Relaxed crystal structures

CaCSbF (C2/m), relaxed in r2SCAN:
{"group": "C2/m", "cell": {"a": 6.783, "b": 3.825, "c": 13.068, "beta": 95.47}, "sites": [["Ca", "4i", 0.2474, 0, 0.1431], ["C", "4i", 0.4373, 0, 0.9619], ["Sb", "4i", 0.3466, 0, 0.5651], ["F", "4i", 0.0674, 0, 0.7951]]}

CaCSbF (Immm), relaxed in r2SCAN:
{"group": "Immm", "cell": {"a": 3.507, "b": 4.493, "c": 19.907}, "sites": [["Ca", "4i", 0, 0, 0.3145], ["Sb", "4i", 0, 0, 0.0979], ["C", "4j", 0.5, 0, 0.0335], ["F", "4j", 0.5, 0, 0.2424]]}

CaCSbF (Pm), relaxed in r2SCAN:
{"group": "Pm", "cell": {"a": 5.007, "b": 4.158, "c": 59.046, "beta": 95.31}, "sites": [["Ca", "1a", 0, 0, 0], ["Ca", "1b", -0.1084, 0.5, 0.0698], ["Ca", "1a", 0.5696, 0, 0.1535], ["Ca", "1b", 0.4764, 0.5, 0.2186], ["Ca", "1a", 0.1416, 0, 0.3016], ["Ca", "1b", 0.0484, 0.5, 0.3668], ["Ca", "1a", 0.717, 0, 0.4502], ["Ca", "1b", 0.6216, 0.5, 0.5153], ["Ca", "1a", 0.3307, 0, 0.5989], ["Ca", "1b", 0.8173, 0.5, 0.6329], ["Ca", "1a", 0.3579, 0, 0.6644], ["Ca", "1b", 0.893, 0.5, 0.6973], ["Ca", "1a", 0.4284, 0, 0.7298], ["Ca", "1b", 0.9637, 0.5, 0.762], ["Ca", "1a", -0.4999, 0, 0.7955], ["Ca", "1b", 0.0329, 0.5, 0.8255], ["Sb", "1b", 0.5086, 0.5, 0.0236], ["Sb", "1a", 0.3872, 0, 0.0555], ["Sb", "1a", 0.0408, 0, 0.1154], ["Sb", "1b", 0.4241, 0.5, 0.1082], ["Sb", "1b", 0.067, 0.5, 0.1689], ["Sb", "1a", -0.02, 0, 0.2026], ["Sb", "1a", 0.6108, 0, 0.2629], ["Sb", "1b", 1.0066, 0.5, 0.2571], ["Sb", "1b", 0.6384, 0.5, 0.3174], ["Sb", "1a", 0.5519, 0, 0.3511], ["Sb", "1a", 0.1882, 0, 0.4116], ["Sb", "1b", 0.5776, 0.5, 0.4053], ["Sb", "1b", 0.2131, 0.5, 0.4662], ["Sb", "1a", 0.1249, 0, 0.4999], ["Sb", "1a", 0.7825, 0, 0.5613], ["Sb", "1b", 1.1503, 0.5, 0.5516], ["F", "1b", -0.057, 0.5, 0.9864], ["F", "1b", 0.4317, 0.5, 0.609], ["F", "1a", 0.0828, 0, 0.6286], ["F", "1a", 0.6049, 0, 0.6337], ["F", "1b", 0.1101, 0.5, 0.6636], ["F", "1b", 0.6017, 0.5, 0.6645], ["F", "1a", 0.137, 0, 0.6962], ["F", "1a", 0.6458, 0, 0.6964], ["F", "1b", 0.1827, 0.5, 0.7289], ["F", "1b", 0.673, 0.5, 0.7289], ["F", "1a", 0.2084, 0, 0.7615], ["F", "1a", 0.7174, 0, 0.7615], ["F", "1b", 0.2527, 0.5, 0.7939], ["F", "1b", 0.7442, 0.5, 0.7939], ["F", "1a", 0.2734, 0, 0.826], ["F", "1a", 0.7933, 0, 0.826], ["C", "2c", 0.0887, 0.1678, 0.8768], ["C", "2c", 0.5887, 0.1673, 0.8767], ["C", "2c", 0.3389, 0.332, 0.8768], ["C", "2c", 0.8385, 0.332, 0.8768], ["C", "2c", 0.154, 0.3324, 0.9367], ["C", "2c", 0.6539, 0.3325, 0.9367], ["C", "2c", 0.404, 0.1679, 0.9367], ["C", "2c", 0.9039, 0.1678, 0.9367]]}

CaCSbF (C2/m), relaxed in r2SCAN:
{"group": "C2/m", "cell": {"a": 7.523, "b": 4.172, "c": 89.57, "beta": 91.82}, "sites": [["C", "4g", 0, 0.3324, 0], ["C", "8j", 0.1667, 0.1676, 0], ["C", "8j", 0.0153, 0.1674, 0.0392], ["C", "8j", 0.3485, 0.1679, 0.0393], ["C", "8j", 0.6821, 0.1675, 0.0392], ["F", "4i", 0.5505, 0, 0.0694], ["Ca", "4i", 0.8677, 0, 0.0707], ["Sb", "4i", 0.1569, 0, 0.0964], ["Sb", "4i", 0.7024, 0, 0.1166], ["Ca", "4i", 0.0202, 0, 0.1393], ["F", "4i", 0.3366, 0, 0.1475], ["F", "4i", 0.0238, 0, 0.1646], ["Ca", "4i", 0.3343, 0, 0.1726], ["Sb", "4i", 0.6459, 0, 0.1954], ["Sb", "4i", 0.2326, 0, 0.2149], ["Ca", "4i", 0.5442, 0, 0.2377], ["F", "4i", 0.8549, 0, 0.2458], ["F", "4i", 0.5438, 0, 0.2629], ["Ca", "4i", 0.8545, 0, 0.2709], ["Sb", "4i", 0.166, 0, 0.2937], ["Sb", "4i", 0.7529, 0, 0.3132], ["Ca", "4i", 0.0645, 0, 0.3359], ["F", "4i", 0.3752, 0, 0.344], ["F", "4i", 0.0641, 0, 0.3611], ["Ca", "4i", 0.3747, 0, 0.3692], ["Sb", "4i", 0.6863, 0, 0.392], ["Sb", "4i", 0.2732, 0, 0.4115], ["Ca", "4i", 0.5848, 0, 0.4342], ["F", "4i", 0.8954, 0, 0.4423], ["F", "4i", 0.5843, 0, 0.4594], ["Ca", "4i", 0.895, 0, 0.4675], ["Sb", "4i", 0.2065, 0, 0.4903]]}

CaSbF (Pmmn), no spin, relaxed in r2SCAN:
{"group": "Pmmn", "origin": 2, "cell": {"a": 4.197, "b": 4.338, "c": 7.37}, "sites": [["Ca", "2a", 0.25, 0.25, 0.1575], ["Sb", "2b", 0.25, 0.75, 0.4915], ["F", "2b", 0.25, 0.75, 0.9952]]}

CaCSbF (Pm), relaxed in r2SCAN:
{"group": "Pm", "cell": {"a": 5.003, "b": 4.19, "c": 58.357, "beta": 90.7}, "sites": [["Ca", "1a", 0.812, 0, 0.0451], ["Ca", "1b", 0.6538, 0.5, 0.1102], ["Ca", "1a", 0.2761, 0, 0.1941], ["Ca", "1b", 0.7368, 0.5, 0.2274], ["Ca", "1a", 0.2467, 0, 0.259], ["Ca", "1b", 0.7508, 0.5, 0.292], ["Ca", "1a", 0.2556, 0, 0.3246], ["Ca", "1b", 0.7602, 0.5, 0.3571], ["Ca", "1a", 0.2656, 0, 0.3901], ["Ca", "1b", 0.7648, 0.5, 0.4217], ["Ca", "1a", 0.3147, 0, 0.4551], ["Ca", "1b", 0.7124, 0.5, 0.5384], ["Ca", "1a", 0.8842, 0, 0.6036], ["Ca", "1b", 0.3156, 0.5, 0.6877], ["Ca", "1a", 0.4851, 0, 0.7532], ["Ca", "1b", 0.9145, 0.5, 0.8323], ["Sb", "1b", 0.6613, 0.5, 0.9988], ["Sb", "1a", 0.3023, 0, 0.0086], ["Sb", "1b", 0.3, 0.5, 0.0601], ["Sb", "1a", 0.1704, 0, 0.0943], ["Sb", "1b", 0.1396, 0.5, 0.1477], ["Sb", "1a", 0.7625, 0, 0.1572], ["Sb", "1a", 0.8114, 0, 0.4922], ["Sb", "1b", 0.1941, 0.5, 0.5015], ["Sb", "1a", 0.2343, 0, 0.5538], ["Sb", "1b", 0.3604, 0.5, 0.5878], ["Sb", "1a", 0.4031, 0, 0.6423], ["Sb", "1b", 0.797, 0.5, 0.6489], ["Sb", "1a", 0.8377, 0, 0.703], ["Sb", "1b", 0.9626, 0.5, 0.7367], ["Sb", "1a", 0.9938, 0, 0.7925], ["Sb", "1b", 0.4222, 0.5, 0.7969], ["F", "1b", 0.3484, 0.5, 0.2061], ["F", "1a", 1.0057, 0, 0.2246], ["F", "1a", 0.5265, 0, 0.229], ["F", "1b", 0.9984, 0.5, 0.259], ["F", "1b", 0.4896, 0.5, 0.2599], ["F", "1a", 0.9962, 0, 0.2918], ["F", "1a", 0.5056, 0, 0.292], ["F", "1b", 1.011, 0.5, 0.3246], ["F", "1b", 0.5008, 0.5, 0.3246], ["F", "1a", 1.0056, 0, 0.3574], ["F", "1a", 0.5149, 0, 0.3572], ["F", "1b", 1.0175, 0.5, 0.3902], ["F", "1b", 0.5083, 0.5, 0.3893], ["F", "1a", 1.0346, 0, 0.4246], ["F", "1a", 0.5539, 0, 0.4202], ["F", "1b", 0.384, 0.5, 0.4432], ["C", "2c", 0.9185, 0.1679, 0.873], ["C", "2c", 0.4185, 0.1668, 0.873], ["C", "2c", 0.1692, 0.3321, 0.8731], ["C", "2c", 0.6679, 0.3321, 0.8731], ["C", "2c", 0.9279, 0.3325, 0.9331], ["C", "2c", 0.4279, 0.3325, 0.9331], ["C", "2c", 0.1779, 0.1675, 0.9331], ["C", "2c", 0.6779, 0.1675, 0.9331]]}

CaCSbF (Pm), relaxed in r2SCAN:
{"group": "Pm", "cell": {"a": 5.01, "b": 4.198, "c": 57.193, "beta": 91.8}, "sites": [["Ca", "1a", 0.812, 0, 0.0451], ["Ca", "1b", 0.6763, 0.5, 0.1107], ["Ca", "1a", 0.3185, 0, 0.1955], ["Ca", "1b", 0.7857, 0.5, 0.2294], ["Ca", "1a", 0.3028, 0, 0.2617], ["Ca", "1b", 0.8144, 0.5, 0.2953], ["Ca", "1a", 0.3264, 0, 0.3285], ["Ca", "1b", 0.8383, 0.5, 0.3617], ["Ca", "1a", 0.351, 0, 0.3953], ["Ca", "1b", 0.857, 0.5, 0.4276], ["Ca", "1a", 0.4143, 0, 0.4615], ["Ca", "1b", 0.8279, 0.5, 0.5466], ["Ca", "1a", 1.0124, 0, 0.6133], ["Ca", "1b", 0.4574, 0.5, 0.694], ["Ca", "1b", 0.7676, 0.5, 0.8401], ["Ca", "1a", 0.6251, 0, 0.904], ["Sb", "1b", 0.6668, 0.5, 0.9998], ["Sb", "1a", 0.2816, 0, 0.0042], ["Sb", "1b", 0.303, 0.5, 0.0586], ["Sb", "1a", 0.1952, 0, 0.0942], ["Sb", "1b", 0.1742, 0.5, 0.1483], ["Sb", "1a", 0.7958, 0, 0.1577], ["Sb", "1a", 0.9191, 0, 0.4992], ["Sb", "1b", 0.3018, 0.5, 0.5088], ["Sb", "1a", 0.3525, 0, 0.5619], ["Sb", "1b", 0.485, 0.5, 0.5963], ["Sb", "1a", 0.5303, 0, 0.6534], ["Sb", "1b", 0.9574, 0.5, 0.658], ["Sb", "1a", 0.2554, 0, 0.8551], ["Sb", "1b", 1.1352, 0.5, 0.8926], ["Sb", "1a", 1.1651, 0, 0.9439], ["Sb", "1b", 0.7769, 0.5, 0.9486], ["F", "1b", 0.3927, 0.5, 0.2078], ["F", "1a", 1.0541, 0, 0.2266], ["F", "1a", 0.5762, 0, 0.231], ["F", "1b", 1.0546, 0.5, 0.2616], ["F", "1b", 0.5458, 0.5, 0.2625], ["F", "1a", 1.0596, 0, 0.2951], ["F", "1a", 0.5693, 0, 0.2953], ["F", "1b", 1.082, 0.5, 0.3285], ["F", "1b", 0.5715, 0.5, 0.3285], ["F", "1a", 1.0837, 0, 0.3619], ["F", "1a", 0.5932, 0, 0.3617], ["F", "1b", 1.1028, 0.5, 0.3954], ["F", "1b", 0.5933, 0.5, 0.3945], ["F", "1a", 1.1276, 0, 0.4304], ["F", "1a", 0.6463, 0, 0.426], ["F", "1b", 0.4804, 0.5, 0.4494], ["C", "2c", 0.2208, 0.3326, 0.7356], ["C", "2c", 0.7221, 0.3325, 0.7356], ["C", "2c", 0.4714, 0.1675, 0.7355], ["C", "2c", 0.9713, 0.1664, 0.7355], ["C", "2c", 0.752, 0.1675, 0.796], ["C", "2c", 0.2518, 0.1664, 0.7955], ["C", "2c", 0.5015, 0.3326, 0.7957], ["C", "2c", 1.0023, 0.3327, 0.7957]]}

CaCSbF (P21/c), relaxed in r2SCAN:
{"group": "P2_1/c", "cell": {"a": 30.108, "b": 4.137, "c": 7.483, "beta": 93.57}, "sites": [["Ca", "4e", 0.0423, 0.25, 0.3856], ["Ca", "4e", 0.1741, 0.25, 0.4187], ["Ca", "4e", 0.2585, 0.75, 0.1899], ["C", "4e", 0.4999, 0.1678, 0.1666], ["C", "4e", 0.4999, 0.1679, 0.5], ["C", "4e", 0.4999, 0.1678, 0.8333], ["Sb", "4e", 0.1095, 0.75, 0.1525], ["Sb", "4e", 0.3305, 0.25, 0.4578], ["Sb", "4e", 0.3699, 0.75, 0.2176], ["F", "4e", 0.0013, 0.75, 0.3753], ["F", "4e", 0.2176, 0.75, 0.4296], ["F", "4e", 0.2202, 0.25, 0.1803]]}
